Relaxed point defects in BaAl3 (Cmcm)

Each is one defect in a periodic cell, named by the atoms that it adds and removes. Nearby atoms may have rearranged, and its site needn't be the most stable one. Unless it was free, the lattice is the bulk crystal's, which may come from another functional.

One interstitial H atom (Al12Ba4H, net moment 0.7 μB), relaxed in r2SCAN with the lattice free:
17
Lattice="-2.3654 9.6726 0 7.0543 -9.6825 4.602 14.1086 -19.3651 0" pbc="T T T"
Ba 13.968 -17.429 1.221
Al 11.636 -14.605 1.221
H 11.139 -10.471 1.221
Al 9.412 -10.441 1.221
Ba 6.976 -7.667 1.221
Al 4.53 -4.93 1.221
Al 6.886 -3.504 1.221
Al 2.265 -0.713 1.221
Al -0.126 6.246 1.221
Al 16.325 -18.808 3.488
Al 16.362 -16.114 3.516
Al 14.031 -14.64 3.495
Ba 11.652 -11.853 3.487
Al 9.308 -6.432 3.528
Al 6.977 -4.958 3.549
Al 9.27 -9.126 3.555
Ba 4.598 -2.17 3.557
